Relaxed structures: amorphous SiO2/HfO2 with an oxide layer of 75% Na and 25% Zr

Each slab has the added oxide between SiO2 below and HfO2 above. Learned potentials melted, quenched and relaxed it. DFT then relaxed only its middle, for up to 12 steps.

A slab (Hf24Na6O103Si24Zr2), relaxed in r2SCAN:
159
Lattice="10.5 0 0 0 10.5 0 0 0 28" pbc="T T F"
O 0.8 4.905 5.025
O 2.121 7.28 5.009
O 3.674 9.359 5.315
O 4.831 1.484 5.419
O 0.813 2.128 5.371
O 10.127 7.461 5.38
O 3.021 3.514 5.486
Si 0.868 6.426 5.593
O 6.137 9.443 5.65
Si 1.425 3.586 5.774
O 0.05 10.174 5.784
Si 4.831 10.38 5.893
Si 3.241 7.932 5.981
Si 4.372 2.923 6.175
O 5.405 4.219 6.159
O 4.287 6.705 6.166
Si 9.913 8.779 6.334
O 6.742 6.724 6.402
Si 0.687 0.964 6.521
Si 6.857 8.357 6.646
O 8.355 8.876 6.564
Si 5.452 5.758 6.773
O 1.055 6.288 7.212
O 2.126 0.716 7.263
O 1.073 3.748 7.349
O 2.691 8.242 7.499
O 4.603 10.493 7.486
O 10.264 1.556 7.744
O 4.023 2.496 7.718
O 0.096 8.623 7.796
Si 3.498 0.993 8.116
Si 1.317 7.613 8.102
O 6.269 8.581 8.132
O 5.309 5.519 8.379
Si 0.381 2.865 8.504
O 9.662 3.708 9.056
O 7.642 5.116 9.303
O 3.306 0.981 9.696
Si 6.168 5.541 9.742
O 1.439 7.471 9.706
O 1.234 2.502 9.798
Si 6.362 8.555 9.76
Si 8.821 4.464 10.17
O 4.963 9.186 10.239
O 6.286 7.03 10.35
O 7.725 9.172 10.402
Si 2.574 2.136 10.579
O 3.343 3.569 10.669
Na 1.938 5.382 10.822
O 9.777 5.639 10.783
O 10.395 9.465 10.759
O 5.643 4.603 10.941
Si 1.127 8.456 11.018
O 8.642 0.975 11.16
O 8.18 3.532 11.307
Si 8.885 9.882 11.342
O 2.558 9.088 11.448
Si 4.215 9.305 11.684
Si 4.365 4.14 11.847
O 4.634 0.339 12.094
O 2.418 1.597 12.079
O 0.667 7.37 12.147
Si 8.636 2.233 12.195
Si 10.124 6.104 12.316
O 10.199 2.556 12.518
O 3.783 5.358 12.651
O 0.703 4.974 12.833
O 4.739 8.366 12.837
O 4.608 2.863 12.855
Na 6.159 6.654 12.873
O 8.826 9.535 12.907
Si 3.802 1.428 12.956
O 8.785 6.202 13.172
O 7.742 2.042 13.519
Na 2.876 7.206 13.496
Si 0.34 3.558 13.613
Na 6.156 10.101 14.031
O 3.71 0.9 14.437
O 1.588 2.916 14.364
O 9.775 3.99 14.752
Na 3.565 3.868 14.94
Hf 9.44 9.756 14.893
O 10.068 7.752 14.992
O 2.209 8.583 15.132
O 9.91 1.209 15.203
Hf 8.742 5.955 15.235
Zr 8.034 2.59 15.534
O 7.4 4.435 15.561
O 7.732 9.777 15.659
O 7.235 7.085 15.824
Hf 3.323 9.989 15.885
O 5.183 9.596 16.239
Hf 0.826 2.468 16.275
Zr 0.963 7.774 16.56
O 2.172 0.997 16.697
O 2.12 3.941 16.701
O 6.592 1.903 16.834
O 10.073 5.998 16.803
O 10.311 9.531 16.843
O 9.428 2.943 17.069
Hf 6.734 8.55 17.076
O 2.49 6.616 17.327
O 2.74 9.25 17.78
O 5.249 7.584 18.082
Na 6.144 5.336 18.188
O 8.332 7.737 18.358
O 7.48 10.091 18.545
Hf 6.213 1.179 18.611
O 0.996 2.433 18.606
O 3.729 2.46 18.581
Hf 2.538 4.059 18.608
Hf 2.541 0.766 18.706
Hf 9.638 6.227 18.695
Hf 3.454 7.48 18.738
O 0.431 7.809 18.706
Hf 9.62 9.363 18.687
Hf 9.447 3.014 19.032
O 8.254 4.821 19.143
O 3.989 5.412 19.24
O 4.454 0.125 19.286
O 0.687 4.978 19.303
O 7.852 1.988 19.395
O 0.709 10.472 19.357
O 2.576 3.75 20.915
O 9.575 3.746 20.918
O 6.073 3.752 20.916
O 2.575 8.998 20.93
O 6.074 8.999 20.931
O 9.574 8.995 20.929
O 2.576 1.024 21.118
O 6.078 1.024 21.12
O 9.576 1.019 21.123
O 2.575 6.276 21.115
O 6.081 6.276 21.12
O 9.578 6.274 21.116
Hf 0.826 5.162 21.4
Hf 4.327 5.164 21.4
Hf 7.828 5.162 21.404
Hf 0.827 10.41 21.414
Hf 4.326 10.411 21.414
Hf 7.825 10.409 21.416
Hf 2.577 2.501 22.5
Hf 6.077 2.5 22.501
Hf 9.577 2.495 22.502
Hf 2.577 7.743 22.51
Hf 6.078 7.745 22.511
Hf 9.578 7.742 22.51
O 0.827 1.352 22.932
O 4.327 1.353 22.931
O 7.827 1.351 22.936
O 0.829 3.79 22.871
O 4.323 3.792 22.871
O 7.822 3.789 22.873
O 0.826 6.596 22.931
O 4.326 6.597 22.93
O 7.832 6.596 22.934
O 0.827 9.037 22.886
O 4.325 9.037 22.886
O 7.822 9.036 22.887

A slab (Hf24Na6O103Si24Zr2), relaxed in r2SCAN:
159
Lattice="10.5 0 0 0 10.5 0 0 0 28" pbc="T T F"
O 8.537 1.519 5.079
O 7.627 9.33 5.115
O 7.318 6.586 5.181
O 9.685 7.836 5.311
O 0.241 3.421 5.422
O 8.149 4.062 5.354
O 1.026 5.926 5.585
Si 9.214 2.897 5.738
O 5.529 4.662 5.726
Si 8.112 7.9 5.745
Si 7.677 0.293 5.81
Si 7.079 5.138 5.915
O 2.837 4.144 5.973
O 6.146 0.677 6.243
Si 1.261 4.443 6.223
Si 0.442 7.311 6.164
O 1.574 8.473 6.43
Si 4.309 4.074 6.652
O 4.557 2.524 6.964
O 8.451 0.153 7.228
O 9.367 2.627 7.336
O 7.882 7.853 7.366
O 7.405 5.312 7.507
Si 5.653 1.527 7.562
O 10.353 6.924 7.615
O 3.285 7.091 7.727
O 0.984 4.418 7.843
Si 2.449 8.462 7.813
Si 8.473 1.536 8.096
O 4.376 4.827 8.086
O 7.002 2.208 8.166
O 3.362 9.729 8.161
Si 7.291 6.694 8.355
O 5.745 7.101 8.504
O 2.199 1.812 8.552
Si 4.351 6.326 8.662
O 4.854 1.001 8.885
Si 10.036 7.792 8.934
Si 1.52 3.289 8.972
O 1.228 8.267 9.022
Si 3.267 0.622 9.052
O 8.583 6.829 9.439
O 9.41 9.187 9.379
O 8.946 1.197 9.583
O 2.655 3.946 9.944
O 0.261 3.078 9.962
O 4.004 6.432 10.212
Si 8.898 10.296 10.444
O 2.982 0.271 10.606
O 7.502 10.12 11.142
O 6.288 5.512 11.199
O 9.078 4.574 11.342
Si 10.336 3.573 11.441
O 10.111 10.332 11.545
Si 2.732 3.85 11.56
Si 4.753 5.999 11.575
Na 6.302 1.42 11.709
O 3.208 2.393 12.047
Na 6.77 8.276 12.014
O 1.22 4.236 12.107
Si 7.647 4.998 12.074
Si 3.068 0.777 12.164
O 3.87 4.791 12.169
O 10.081 2.308 12.425
O 4.623 7.267 12.583
Si 0.035 0.77 12.762
O 7.228 3.62 12.803
O 4.344 0.159 12.928
O 7.929 6.339 12.925
O 1.652 0.572 12.96
O 9.861 0.439 14.187
Si 4.145 7.035 14.201
O 6.736 8.897 14.344
O 2.701 6.443 14.38
Na 1.401 4.718 14.504
O 6.89 0.961 14.696
O 5.226 3.295 14.664
O 5.517 6.286 14.683
Zr 7.138 3.049 14.802
Hf 5.141 10.225 14.822
Zr 7.459 6.7 14.87
O 4.064 8.475 15.073
Hf 8.325 9.932 15.094
O 8.309 4.804 15.152
O 9.031 8.036 15.244
O 3.794 1.229 15.43
Na 1.07 7.706 15.494
Na 1.024 1.165 15.715
Si 4.122 2.784 15.717
O 2.896 3.825 15.874
O 7.366 3.093 16.797
O 10.228 3.258 16.915
O 10.489 9.553 16.913
O 5.258 9.831 16.922
O 7.647 6.553 16.993
O 7.876 9.781 16.974
O 10.209 6.327 17.119
O 4.727 2.986 17.246
Hf 8.787 4.617 17.23
O 5.008 6.372 17.237
Hf 4.001 8.2 17.365
O 2.503 6.678 17.538
Hf 9.057 8.116 17.488
Hf 3.647 4.865 17.58
Na 3.702 0.815 17.68
O 1.708 1.36 17.835
O 2.623 9.331 18.111
Hf 0.661 2.823 18.624
Hf 0.875 10.116 18.599
Hf 6.322 2.79 18.67
O 2.062 4.418 18.684
Hf 0.916 6.204 18.721
Hf 6.397 6.427 18.727
Hf 6.523 10.072 18.68
O 7.517 1.242 18.761
O 7.436 4.649 18.791
O 7.59 8.183 18.942
O 10.065 4.683 19.148
O 10.423 8.106 19.109
O 4.999 8.161 19.114
O 5.081 1.116 19.212
O 4.898 4.708 19.18
O 10.174 1.162 19.263
O 0.898 2.901 20.831
O 6.146 2.905 20.81
O 0.897 6.405 20.834
O 6.144 6.41 20.813
O 0.898 9.908 20.832
O 6.143 9.916 20.809
O 3.616 2.908 21.014
O 8.871 2.902 21.018
O 3.614 6.409 21.011
O 8.871 6.406 21.021
O 3.614 9.909 21.012
O 8.87 9.905 21.016
Hf 4.734 1.159 21.293
Hf 9.989 1.154 21.313
Hf 4.732 4.659 21.294
Hf 9.986 4.654 21.316
Hf 4.731 8.16 21.292
Hf 9.987 8.157 21.315
Hf 2.153 2.905 22.413
Hf 7.394 2.904 22.399
Hf 2.153 6.406 22.413
Hf 7.394 6.407 22.4
Hf 2.153 9.907 22.414
Hf 7.394 9.908 22.398
O 0.857 1.158 22.79
O 3.302 1.155 22.83
O 6.101 1.163 22.77
O 8.543 1.153 22.832
O 0.856 4.656 22.79
O 3.3 4.658 22.828
O 6.1 4.661 22.767
O 8.54 4.654 22.831
O 0.857 8.158 22.79
O 3.301 8.156 22.829
O 6.101 8.166 22.763
O 8.541 8.157 22.833

A slab (Hf24Na6O103Si24Zr2), relaxed in r2SCAN:
159
Lattice="10.5 0 0 0 10.5 0 0 0 28" pbc="T T F"
O 0.289 7.352 5.028
O 8.168 8.371 5.027
O 7.539 0.433 5.186
O 8.546 5.795 5.236
O 2.95 8.216 5.233
O 5.524 9.154 5.158
O 7.878 3.098 5.562
Si 9.219 7.242 5.561
Si 7.068 9.426 5.628
O 3.415 0.221 5.888
O 10.325 4.081 5.933
Si 4.06 9.236 5.887
O 9.895 1.526 5.955
Si 1.636 7.568 5.954
Si 8.265 1.59 6.063
O 1.94 2.366 6.081
Si 8.732 4.411 6.054
Si 0.412 2.685 6.498
O 2.099 6.208 6.727
Si 2.875 1.327 6.932
O 1.203 8.597 7.144
O 9.375 7.399 7.178
O 7.112 9.356 7.26
O 4.313 8.902 7.439
O 7.849 1.303 7.642
O 4.19 2.051 7.578
O 8.316 4.594 7.598
Si 10.303 8.498 7.941
O 9.588 9.929 7.892
O 1.874 0.763 8.122
O 0.317 2.795 8.127
O 5.764 4.244 8.127
O 3.12 4.274 8.152
Si 2.657 5.803 8.202
Si 8.041 10.284 8.227
Si 4.426 3.384 8.481
O 3.954 6.67 8.658
Si 7.219 4.543 8.765
Si 4.235 8.242 8.892
Si 0.949 1.696 9.156
O 1.42 5.915 9.282
O 7.341 6.001 9.498
O 0.047 8.171 9.482
O 5.58 8.459 9.725
O 2.997 8.814 9.766
O 7.604 10.082 9.755
O 7.691 3.463 9.899
O 4.626 2.917 9.97
O 10.463 0.746 10.056
Si 0.558 6.866 10.269
O 1.554 2.655 10.371
Na 6.34 1.622 10.463
Si 6.695 9.085 10.71
O 9.7 6.267 10.899
Si 8.052 6.357 10.91
O 7.531 7.829 11.329
Si 2.504 8.665 11.307
Na 3.45 3.869 11.388
Si 8.143 3.579 11.489
O 9.789 3.613 11.546
O 1.559 7.329 11.464
Si 0.129 0.175 11.615
O 1.627 9.974 11.664
Si 0.732 2.922 11.778
O 6.081 10.097 11.796
O 7.721 5.133 11.94
O 7.475 2.443 12.332
O 9.553 9.813 12.33
O 3.693 8.709 12.355
O 0.494 1.515 12.539
O 1.605 3.873 12.746
O 3.793 1.954 12.848
Zr 4.385 0.067 12.936
Na 10.167 5.227 13.371
Na 7.829 0.074 13.603
Na 5.911 2.96 13.785
Na 1.159 9.48 14.133
Zr 2.681 2.95 14.362
O 5.624 0.468 14.499
O 3.225 10.37 14.677
O 3.877 4.302 14.893
O 8.799 5.745 15.073
Si 4.423 0.429 15.64
O 1.255 3.371 15.677
O 6.407 3.819 15.718
O 7.965 9.137 15.824
O 0.321 8.505 15.947
O 4.026 1.993 15.965
Hf 9.051 7.505 16.093
Hf 7.97 4.617 16.573
Hf 4.653 3.81 16.795
O 4.986 9.994 16.824
O 7.372 6.512 17.092
O 10.141 5.914 17.281
O 2.369 0.155 17.353
O 9.721 0.433 17.407
O 9.438 3.368 17.379
Hf 0.834 4.194 17.397
O 2.918 5.018 17.46
O 6.867 1.337 17.625
Hf 0.74 9.543 17.649
Hf 7.821 10.048 17.626
O 6.322 4.349 18.139
O 9.211 8.381 18.096
O 3.941 7.961 18.199
Si 4.852 9.273 18.274
O 4.328 2.626 18.538
O 6.364 8.657 18.546
O 1.184 2.658 18.669
O 1.272 7.899 18.772
Hf 2.735 1.32 18.907
Hf 2.852 6.452 18.929
Hf 6.441 6.458 18.892
Hf 9.708 1.769 18.998
Hf 10.032 6.812 19.071
Hf 6.444 2.429 19.169
O 1.077 5.392 19.433
O 4.432 10.419 19.375
O 0.99 0.216 19.504
O 8.286 0.22 19.535
O 4.641 5.693 19.525
O 8.202 5.838 19.516
O 8.229 2.942 19.639
O 2.876 1.425 21.122
O 6.372 1.421 21.12
O 9.875 1.419 21.12
O 2.868 6.673 21.116
O 6.375 6.67 21.118
O 9.877 6.67 21.118
O 2.873 4.146 21.311
O 6.375 4.145 21.312
O 9.875 4.142 21.307
O 2.875 9.398 21.313
O 6.374 9.395 21.31
O 9.875 9.394 21.309
Hf 1.125 0.014 21.603
Hf 4.625 0.015 21.604
Hf 8.125 0.012 21.602
Hf 1.123 5.264 21.6
Hf 4.624 5.262 21.599
Hf 8.126 5.261 21.601
Hf 2.874 2.679 22.704
Hf 6.374 2.677 22.703
Hf 9.875 2.678 22.702
Hf 2.873 7.927 22.701
Hf 6.374 7.927 22.7
Hf 9.875 7.926 22.701
O 1.125 1.387 23.076
O 4.625 1.387 23.077
O 8.124 1.386 23.072
O 1.122 3.829 23.129
O 4.624 3.829 23.13
O 8.126 3.828 23.13
O 1.124 6.636 23.074
O 4.62 6.637 23.067
O 8.126 6.636 23.07
O 1.123 9.078 23.13
O 4.625 9.077 23.13
O 8.124 9.077 23.129

A slab (Hf24Na6O103Si24Zr2), relaxed in r2SCAN:
159
Lattice="10.5 0 0 0 10.5 0 0 0 29" pbc="T T F"
O 8.62 4.161 5.484
O 0.747 5.16 5.642
O 5.714 4.137 5.677
O 2.702 7.331 5.77
O 5.277 7.773 5.956
O 3.892 2.138 6.104
O 7.341 6.293 6.094
Si 7.195 4.681 6.155
Si 10.064 4.243 6.304
O 3.81 9.864 6.282
O 3.202 4.806 6.393
Si 2.022 5.938 6.359
Si 4.367 3.67 6.527
Si 3.845 8.242 6.524
O 0.061 2.708 6.653
O 7.486 8.92 6.742
Si 6.628 7.547 6.81
O 9.301 0.423 6.923
Si 3.911 0.792 7.062
Si 8.727 9.537 7.574
O 7.202 4.192 7.693
O 1.394 6.51 7.742
O 9.757 8.275 7.656
Si 9.943 1.676 7.777
O 9.688 4.899 7.755
O 2.667 0.768 8.073
O 5.21 1.019 8.058
O 4.679 3.568 8.117
O 3.847 7.892 8.128
O 6.277 7.185 8.377
Si 0.535 7.675 8.462
Si 8.517 4.153 8.612
O 8.979 2.593 8.729
O 1.433 8.998 8.706
O 0.371 0.977 8.909
Si 5.148 2.332 9.045
O 8.257 10.079 9.024
Si 1.675 0.043 9.11
Si 4.896 7.31 9.235
O 6.59 2.452 9.791
O 8.06 4.941 9.909
O 0.043 7.036 9.869
O 5.279 8.647 10.188
O 4.124 2.208 10.312
O 2.248 0.079 10.589
O 4.296 6.534 10.564
Si 8.502 9.823 10.62
O 8.373 8.182 10.9
Si 9.68 7.22 11.238
O 7.505 0.422 11.338
Si 7.085 2.002 11.278
O 9.941 10.15 11.292
Si 8.142 4.715 11.495
Si 4.685 7.946 11.518
O 8.238 3.097 11.74
O 9.448 5.665 11.805
Si 4.235 2.257 11.966
Na 2.588 5.37 11.975
O 3.378 8.696 12.07
Si 2.655 10.165 12.084
O 5.853 2.135 12.309
O 6.887 5.302 12.302
O 0.1 7.911 12.359
O 3.698 0.798 12.602
O 3.56 3.49 12.644
O 5.756 7.664 12.663
Si 10.369 9.501 12.798
O 1.359 10.135 13.034
Si 6.732 6.53 13.399
O 8.164 7.105 13.755
O 9.183 9.699 13.827
Na 10.332 5.63 13.915
Na 7.118 10.322 13.88
O 1.985 6.111 14.029
Na 3.898 4.691 14.547
O 5.897 6.062 14.677
Na 4.287 0.582 15.008
O 3.697 8.61 15.106
O 0.448 8.5 15.183
Hf 2.062 7.374 15.451
Zr 9.047 8.046 15.45
O 6.502 1.031 15.605
O 6.935 8.754 15.866
O 9.673 6.171 15.954
Zr 5.2 7.621 15.962
Na 7.01 3.226 16.051
O 3.681 6.225 16.199
Hf 6.628 0.139 17.275
O 8.871 3.639 17.403
O 4.581 3.795 17.393
O 1.458 6.526 17.38
O 9.118 8.763 17.42
O 4.698 1.07 17.465
O 4.814 9.037 17.547
O 8.605 0.85 17.556
O 1.501 1.171 17.575
O 1.452 4.031 17.602
Hf 10.148 5.267 17.718
O 1.6 9.149 17.674
O 5.592 6.383 17.847
Hf 3.154 5.189 17.854
Hf 10.348 10.447 17.972
Hf 3.144 0.021 18.114
O 8.17 6.121 18.089
Si 6.774 5.697 18.766
O 6.682 1.692 18.862
Hf 8.582 2.521 18.984
Hf 4.868 2.631 18.966
Hf 1.431 2.675 19.133
Hf 1.511 7.771 19.124
O 3.31 6.753 19.2
Hf 8.554 7.908 19.206
O 10.284 6.712 19.267
Hf 5.055 7.951 19.253
O 10.273 1.434 19.39
O 6.65 4.213 19.402
O 6.83 9.245 19.36
O 3.184 1.503 19.473
O 3.215 4.037 19.611
O 10.233 3.997 19.588
O 10.251 9.264 19.635
O 3.312 9.252 19.674
O 6.739 6.795 19.958
O 1.5 2.903 21.26
O 4.998 2.908 21.258
O 8.507 2.902 21.26
O 1.503 8.152 21.268
O 5.002 8.156 21.266
O 8.511 8.151 21.269
O 1.498 0.18 21.463
O 5 0.182 21.458
O 8.503 0.178 21.462
O 1.501 5.43 21.461
O 5.003 5.434 21.453
O 8.503 5.431 21.458
Hf 3.252 4.32 21.742
Hf 6.752 4.321 21.741
Hf 10.252 4.317 21.746
Hf 6.75 9.569 21.75
Hf 3.249 9.568 21.75
Hf 10.252 9.566 21.754
Hf 1.499 1.657 22.848
Hf 4.999 1.658 22.842
Hf 8.501 1.655 22.846
Hf 5.004 6.904 22.848
Hf 1.502 6.903 22.852
Hf 8.505 6.902 22.851
O 3.249 2.953 23.217
O 6.748 2.951 23.212
O 10.25 2.951 23.222
O 3.251 8.2 23.224
O 6.753 8.2 23.222
O 10.255 8.198 23.231
O 3.25 0.512 23.273
O 6.748 0.511 23.27
O 10.249 0.509 23.276
O 3.256 5.757 23.27
O 6.752 5.758 23.269
O 10.251 5.756 23.274

A slab (Hf24Na6O103Si24Zr2), relaxed in r2SCAN:
159
Lattice="10.5 0 0 0 10.5 0 0 0 28" pbc="T T F"
O 6.755 5.609 5.086
O 3.919 6.022 5.076
O 9.316 6.219 5.093
O 10.026 8.776 5.092
O 8.464 3.611 5.26
O 1.366 6.71 5.259
O 8.96 0.891 5.475
Si 8.218 5.173 5.659
Si 10.4 7.28 5.66
O 2.693 2.35 5.773
O 5.055 3.831 5.827
Si 5.292 5.45 5.759
O 0.951 0.298 5.94
Si 9.948 10.167 5.943
Si 2.692 6.386 6.11
Si 8.991 2.382 6.179
Si 4.161 2.634 6.445
O 4.995 1.237 6.467
Si 1.38 1.749 6.538
O 0.071 2.704 6.452
O 3.12 7.67 7.004
O 5.401 6.365 7.126
O 5.299 9.043 7.079
O 2.547 5.173 7.203
O 8.339 5.241 7.278
O 10.437 7.407 7.291
O 9.418 9.768 7.441
O 8.08 2.36 7.533
Si 5.199 0.071 7.593
Si 4.609 7.704 7.662
O 3.86 3.095 7.967
O 1.715 1.569 8.102
O 6.625 0.3 8.301
Si 9.597 8.398 8.291
Si 3.162 4.442 8.531
O 3.906 0.121 8.572
O 8.208 7.57 8.56
Si 8.342 5.941 8.719
Si 7.429 1.617 8.839
Na 0.109 2.869 9.112
Si 2.505 0.583 9.236
O 4.897 7.625 9.245
O 4.29 5.163 9.418
O 1.902 9.579 9.4
O 1.84 4.387 9.478
O 6.891 5.681 9.463
O 9.44 5.157 9.606
O 10.303 8.322 9.732
O 8.709 1.23 9.766
O 6.529 2.617 9.76
Si 5.434 6.224 9.913
O 2.085 6.936 10.349
Si 1.313 8.426 10.371
O 2.378 1.483 10.532
Si 1.928 5.363 10.827
Si 9.592 4.763 11.202
O 9.606 3.134 11.256
Si 8.898 1.622 11.366
Si 6.153 2.613 11.394
O 5.379 6.478 11.508
O 4.827 1.788 11.631
O 0.531 5.312 11.623
O 2.933 4.552 11.776
O 1.266 8.876 11.888
O 9.655 0.443 12.059
O 7.461 1.894 12.078
O 6.05 4.085 12.087
O 8.555 5.559 12.088
Zr 3.003 2.538 12.244
Si 5.65 5.504 12.801
O 8.638 8.023 13.23
Zr 10.237 9.292 13.197
O 1.424 1.983 13.319
Na 2.72 7.188 13.436
Si 8.405 6.435 13.475
O 4.42 5.55 13.813
O 6.83 6.113 13.771
O 3.941 2.799 14.008
O 0.712 7.892 14.258
O 9.276 5.849 14.69
O 10.258 0.036 14.762
O 2.837 10.38 14.913
Na 5.09 1.106 15.005
Hf 1.388 1.197 15.107
O 1.99 5.565 15.119
Hf 3.504 4.339 15.185
Na 8.745 1.842 15.296
Hf 0.417 6.637 15.66
O 2.129 2.929 16.04
Na 8.083 9.253 16.05
O 7.017 0.866 16.2
Na 6.72 5.925 16.474
O 4.643 8.117 16.626
Hf 3.177 9.43 16.631
O 4.749 4.494 16.72
O 0.062 1.835 16.77
O 1.781 7.942 16.786
O 9.681 7.7 16.911
O 4.561 0.531 17.215
O 0.336 4.336 17.378
Si 1.24 2.951 17.48
O 1.915 0.505 17.629
O 7.058 7.867 17.813
Hf 6.8 0.911 18.076
O 8.503 10.179 18.218
O 8.248 2.411 18.427
O 2.712 2.972 18.433
O 8.306 5.648 18.359
Hf 10.197 0.617 18.483
Hf 5.193 7.915 18.516
Hf 4.248 4.499 18.639
O 3.092 6.13 18.64
Hf 8.844 7.572 18.613
Hf 9.322 4.068 18.707
Hf 1.788 7.616 18.734
O 3.283 9.121 18.742
Hf 3.581 1.03 18.78
O 5.32 2.404 19.061
O 0.394 2.505 19.124
O 5.61 5.954 19.162
O 0.284 6.331 19.202
O 0.412 9.326 19.173
O 5.825 9.764 19.189
O 4.333 0.783 20.78
O 9.584 0.788 20.778
O 4.337 4.284 20.781
O 9.587 4.289 20.779
O 4.339 7.789 20.783
O 9.591 7.781 20.781
O 1.608 0.783 20.974
O 6.858 0.784 20.977
O 1.612 4.284 20.976
O 6.862 4.285 20.975
O 1.617 7.783 20.974
O 6.864 7.782 20.976
Hf 0.494 2.534 21.261
Hf 5.744 2.535 21.264
Hf 0.496 6.035 21.265
Hf 5.748 6.033 21.265
Hf 0.497 9.532 21.261
Hf 5.745 9.532 21.265
Hf 3.079 0.782 22.363
Hf 8.329 0.784 22.362
Hf 3.08 4.281 22.364
Hf 8.331 4.284 22.364
Hf 3.083 7.782 22.366
Hf 8.333 7.783 22.365
O 4.371 2.533 22.733
O 9.621 2.536 22.73
O 4.374 6.031 22.734
O 9.625 6.034 22.736
O 4.374 9.534 22.738
O 9.623 9.536 22.729
O 1.931 2.531 22.79
O 7.181 2.535 22.791
O 1.933 6.034 22.794
O 7.184 6.033 22.793
O 1.932 9.532 22.79
O 7.183 9.532 22.791

A slab (Hf24Na6O103Si24Zr2), relaxed in r2SCAN:
159
Lattice="10.5 0 0 0 10.5 0 0 0 28" pbc="T T F"
O 9.346 1.275 5.139
O 10.116 6.56 5.124
O 10.09 9.16 5.055
O 9.196 4.045 5.271
O 2.081 8.043 5.364
Si 0.441 7.893 5.636
O 7.469 5.895 5.805
Si 9.2 10.285 5.831
Si 9.087 5.543 5.916
O 7.614 9.796 5.927
O 4.703 9.292 5.955
O 5.853 1.203 6.121
Si 9.341 2.633 6.06
O 4.55 5.86 6.112
Si 3.198 8.731 6.436
Si 6.062 10.117 6.466
O 5.995 3.833 6.582
Si 6.083 5.442 6.578
O 8.076 2.392 7.039
O 0.166 2.857 6.962
O 2.293 9.936 7.031
Si 6.465 2.39 7.064
O 10.027 10.475 7.236
Si 3.392 6.002 7.313
O 0.282 7.858 7.278
O 1.754 5.787 7.379
O 9.614 5.577 7.492
O 3.493 7.612 7.589
Si 1.002 10.329 7.93
O 6.267 6.156 8.021
Si 0.398 6.431 8.088
O 6.15 9.936 8.083
O 3.85 4.76 8.282
O 1.461 1.271 8.512
Si 0.568 2.601 8.504
O 6.029 2.026 8.582
O 1.48 3.806 9.01
Na 8.565 9.602 9.03
O 0.669 9.436 9.226
Si 6.014 0.517 9.348
Si 2.973 4.174 9.512
O 0.291 6.539 9.613
Si 6.618 6.536 9.594
O 9.955 2.393 9.679
O 4.566 0.148 10.039
O 7.931 7.543 10.001
O 7.301 0.492 10.226
O 3.588 2.856 10.246
O 5.284 7.195 10.273
Na 7.574 2.778 10.366
O 6.942 5.175 10.48
O 2.754 5.294 10.636
Si 0.802 9.467 10.826
Na 0.247 4.934 10.922
Si 10.367 1.911 11.245
O 2.369 9.464 11.215
O 0.056 0.314 11.335
Si 8.886 7.67 11.419
O 10.429 8.241 11.417
Si 3.848 10.156 11.404
O 1.35 2.529 11.616
Si 2.991 2.528 11.742
Si 5.01 7.4 11.896
O 8.815 6.136 12.036
O 9.246 2.605 12.107
Si 7.277 5.46 12.105
O 4.744 8.997 12.116
O 3.507 1.056 12.261
Si 2.776 5.322 12.285
O 8.2 8.702 12.429
O 3.765 6.593 12.554
O 6.306 6.678 12.572
O 3.379 3.807 12.667
O 1.345 5.548 12.894
O 7.286 4.143 12.952
O 6.04 1.246 13.24
Na 9.918 4.587 13.466
O 8.704 0.433 13.816
Zr 7.722 2.183 13.765
Na 1.159 7.568 13.912
Si 8.418 9.343 13.945
Hf 4.769 0.866 14.731
O 9.807 8.776 14.655
O 7.04 8.99 14.722
Na 0.248 0.945 14.817
O 9.527 3.005 14.937
O 3.474 9.791 14.874
O 3.626 2.319 15.403
O 6.611 2.364 15.47
O 1.431 7.617 16.321
O 5.353 0.006 16.489
O 1.439 4.865 16.483
O 4.857 7.714 16.516
O 8.336 4.959 16.575
O 8.424 7.612 16.646
Hf 3.071 8.8 16.588
O 1.289 10.145 16.584
Hf 10.097 3.745 16.66
Zr 6.695 8.742 16.702
Hf 10.108 8.797 16.741
O 8.48 10.162 16.685
O 4.915 4.574 16.788
Hf 3.017 3.551 16.873
Hf 6.822 3.632 16.995
O 1.085 2.393 17.081
O 8.773 2.589 17.6
Hf 1.414 6.228 18.083
Hf 4.869 6.223 18.103
Hf 1.528 0.805 18.165
Hf 8.253 0.823 18.232
O 3.33 2.053 18.208
Hf 8.415 6.26 18.172
Hf 4.93 0.824 18.255
O 6.432 2.089 18.252
O 3.12 7.312 18.261
O 6.602 7.298 18.298
O 10.247 7.443 18.317
O 3.195 10 18.445
O 3.066 4.796 18.612
O 10.17 4.873 18.565
O 10.166 10.355 18.617
O 6.722 4.844 18.683
O 6.629 10.005 18.65
O 1.402 0.73 20.293
O 4.914 0.725 20.298
O 8.414 0.73 20.295
O 1.397 5.978 20.29
O 4.913 5.975 20.292
O 8.401 5.98 20.293
O 4.905 3.449 20.482
O 1.402 3.454 20.484
O 8.403 3.453 20.486
O 1.408 8.705 20.48
O 4.91 8.702 20.485
O 8.409 8.703 20.49
Hf 3.154 4.568 20.771
Hf 6.654 4.572 20.776
Hf 10.152 4.573 20.774
Hf 3.159 9.821 20.777
Hf 6.661 9.82 20.779
Hf 10.158 9.825 20.777
Hf 1.403 1.988 21.875
Hf 4.906 1.987 21.877
Hf 8.406 1.987 21.877
Hf 1.405 7.238 21.87
Hf 4.908 7.234 21.874
Hf 8.407 7.235 21.878
O 3.156 0.696 22.244
O 6.662 0.697 22.248
O 3.155 5.945 22.236
O 6.656 5.945 22.25
O 10.152 5.946 22.246
O 10.159 0.696 22.251
O 3.155 3.137 22.302
O 6.652 3.138 22.305
O 10.153 3.139 22.303
O 3.156 8.385 22.302
O 6.656 8.387 22.307
O 10.161 8.388 22.303
